Relaxed structures from a DFT study of the reaction Ru(PhEt)(chd)* → Ru(cyclo[C(CHCH3)CHCHCHCHCH])(chd)* + H* on Ru(0001) precovered with 10.1 H per nm²

They can include metastable forms and reference structures, such as a clean host or a free molecule. Learned potentials proposed many of the starting structures, and made any amorphous part.

A slab (H16Ru100), relaxed in rev-vdW-DF2 with the first 50 atoms held:
116
Lattice="13.5531 0 0 -6.7765 11.7373 0 0 0 27.5" pbc="T T F"
Ru 0 1.565 6
Ru 2.711 1.565 6
Ru 5.421 1.565 6
Ru 8.132 1.565 6
Ru 10.842 1.565 6
Ru -1.355 3.912 6
Ru 1.355 3.912 6
Ru 4.066 3.912 6
Ru 6.777 3.912 6
Ru 9.487 3.912 6
Ru -2.711 6.26 6
Ru 0 6.26 6
Ru 2.711 6.26 6
Ru 5.421 6.26 6
Ru 8.132 6.26 6
Ru -4.066 8.607 6
Ru -1.355 8.607 6
Ru 1.355 8.607 6
Ru 4.066 8.607 6
Ru 6.776 8.607 6
Ru -5.421 10.955 6
Ru -2.711 10.955 6
Ru 0 10.955 6
Ru 2.711 10.955 6
Ru 5.421 10.955 6
Ru 1.355 0.782 8.138
Ru 4.066 0.782 8.138
Ru 6.777 0.782 8.138
Ru 9.487 0.782 8.138
Ru 12.198 0.782 8.138
Ru 0 3.13 8.138
Ru 2.711 3.13 8.138
Ru 5.421 3.13 8.138
Ru 8.132 3.13 8.138
Ru 10.843 3.13 8.138
Ru -1.355 5.477 8.138
Ru 1.355 5.477 8.138
Ru 4.066 5.477 8.138
Ru 6.777 5.477 8.138
Ru 9.487 5.477 8.138
Ru -2.711 7.825 8.138
Ru 0 7.825 8.138
Ru 2.711 7.825 8.138
Ru 5.421 7.825 8.138
Ru 8.132 7.825 8.138
Ru -4.066 10.172 8.138
Ru -1.355 10.172 8.138
Ru 1.355 10.172 8.138
Ru 4.066 10.172 8.138
Ru 6.777 10.172 8.138
Ru -0.002 1.564 10.262
Ru 2.712 1.565 10.269
Ru 5.423 1.564 10.269
Ru 8.136 1.565 10.265
Ru 10.844 1.561 10.272
Ru -1.355 3.91 10.263
Ru 1.356 3.912 10.265
Ru 4.067 3.911 10.269
Ru 6.777 3.911 10.269
Ru 9.488 3.912 10.268
Ru -2.708 6.258 10.254
Ru 0.003 6.261 10.263
Ru 2.71 6.262 10.262
Ru 5.422 6.262 10.258
Ru 8.132 6.261 10.257
Ru -4.066 8.607 10.257
Ru -1.354 8.607 10.268
Ru 1.359 8.608 10.272
Ru 4.073 8.611 10.261
Ru 6.776 8.607 10.269
Ru 5.422 10.947 10.261
Ru -5.423 10.954 10.258
Ru -2.709 10.955 10.269
Ru 0.003 10.951 10.265
Ru 2.718 10.951 10.25
Ru 9.483 0.744 12.342
Ru 12.202 0.744 12.343
Ru 2.747 7.84 12.343
Ru 5.421 7.834 12.324
Ru 8.124 7.83 12.325
Ru 1.387 10.195 12.342
Ru 4.066 10.172 12.321
Ru 6.768 10.168 12.324
Ru 1.335 0.753 12.36
Ru 4.066 0.781 12.392
Ru 6.798 0.77 12.364
Ru 0.001 3.107 12.389
Ru 2.718 3.126 12.392
Ru 5.422 3.13 12.392
Ru 8.133 3.106 12.392
Ru 10.844 3.105 12.396
Ru -1.374 5.488 12.385
Ru 1.376 5.488 12.389
Ru 4.081 5.51 12.36
Ru 6.78 5.514 12.359
Ru 9.472 5.513 12.363
Ru -2.749 7.821 12.363
Ru 0.022 7.836 12.396
Ru -4.096 10.151 12.359
Ru -1.334 10.184 12.392
H 1.337 2.334 13.42
H 6.796 2.342 13.432
H 9.495 2.321 13.424
H 12.197 2.322 13.424
H 4.061 2.35 13.439
H -2.718 4.713 13.409
H -0.006 4.698 13.399
H 2.713 4.717 13.42
H 8.132 4.746 13.41
H 5.43 4.754 13.418
H -1.375 7.04 13.409
H 1.377 7.055 13.423
H -2.755 9.364 13.41
H 0.027 9.396 13.424
H -4.113 11.7 13.418
H -1.341 11.723 13.432
